Relaxed point defects in CoIr3Ta2 (I41md)

Each is one defect in a periodic cell, named by the atoms that it adds and removes. Nearby atoms may have rearranged, and its site needn't be the most stable one. Unless it was free, the lattice is the bulk crystal's, which may come from another functional.

One Co vacancy (Co15Ir48Ta32, net moment 1.3 μB), relaxed in r2SCAN:
95
Lattice="7.6586 7.6586 -0.0002 -7.6586 7.6586 0 -21.0614 9.5732 11.992" pbc="T T T"
Ir -0.008 1.91 0.009
Co -1.916 3.835 0
Co 1.91 3.829 0.002
Ir -3.831 5.748 0.002
Ir 3.827 5.738 0.002
Ir -0.001 5.755 0.004
Ir 3.834 9.576 0.007
Ir -0.001 13.395 0.007
Ta -3.834 7.662 1.828
Ta -7.662 11.492 1.837
Ta -3.833 15.314 1.83
Ta -3.835 3.832 1.854
Ta -7.662 7.632 1.873
Ta -0.002 7.685 1.871
Ta -3.831 11.484 1.852
Ta -0.004 11.484 1.859
Ir -5.743 5.743 1.965
Ir -1.917 5.75 1.968
Ir -9.575 9.57 1.973
Ir -5.752 9.57 1.968
Ir -1.925 9.57 1.96
Ir 1.915 9.574 1.965
Ir -5.751 13.404 1.969
Ir -1.926 13.4 1.965
Ir -9.527 7.64 4.022
Ir -5.776 7.642 4.021
Ir -13.32 11.488 4.015
Ir -9.574 11.489 4.029
Ir -5.73 11.486 4.029
Ir -1.982 11.484 4.013
Ir -9.528 15.333 4.02
Ir -5.773 15.331 4.02
Ta -11.463 9.533 4.144
Ta -3.848 9.533 4.145
Ta -11.462 13.442 4.145
Ta -3.845 13.438 4.144
Ta -7.656 5.645 4.235
Ta -7.655 9.588 4.157
Ta -7.654 13.387 4.157
Ta -7.652 17.326 4.235
Ir -9.611 5.736 5.994
Co -11.486 7.656 5.994
Ir -13.362 9.575 5.994
Ir -9.564 9.564 5.998
Co -11.485 11.485 5.99
Co -7.658 11.487 5.998
Co -3.828 11.484 5.989
Ir -13.363 13.397 5.993
Ir -9.564 13.409 5.999
Ir -5.75 13.407 5.998
Co -15.316 15.281 5.998
Co -11.486 15.316 5.993
Co -7.657 15.346 5.998
Ir -13.41 17.223 5.999
Ir -9.61 17.233 5.993
Ta -15.318 9.695 7.761
Ta -15.316 13.271 7.757
Ta -7.656 13.405 7.843
Ta -15.318 17.222 7.844
Ta -11.46 9.541 7.857
Ta -19.175 13.427 7.86
Ta -11.463 13.427 7.859
Ta -11.514 17.2 7.857
Ir -13.423 7.681 7.965
Ir -17.3 11.483 7.977
Ir -13.334 11.481 7.977
Ir -9.565 11.484 7.96
Ir -17.211 15.284 7.965
Ir -13.422 15.287 7.965
Ir -9.555 15.338 7.965
Ir -13.412 19.141 7.961
Ir -19.162 11.495 10.036
Ir -15.317 11.495 10
Ir -22.977 15.326 10.018
Ir -19.147 15.325 10.021
Ir -15.318 15.328 10.019
Ir -11.49 15.323 10.022
Ir -19.135 19.156 10.035
Ir -15.318 19.151 10.023
Ta -17.225 9.573 10.134
Ta -17.22 13.411 10.129
Ta -13.416 13.411 10.132
Ta -21.071 17.232 10.132
Ta -21.069 13.408 10.165
Ta -17.23 17.235 10.159
Ta -13.407 17.234 10.157
Ta -17.226 21.066 10.155
Co -26.812 17.236 11.991
Co -22.975 17.233 11.985
Co -19.149 17.233 11.99
Co -15.317 17.23 11.986
Ir -24.891 19.149 11.984
Ir -21.064 19.151 11.989
Co -22.978 21.06 11.985
Co -19.147 21.061 11.989
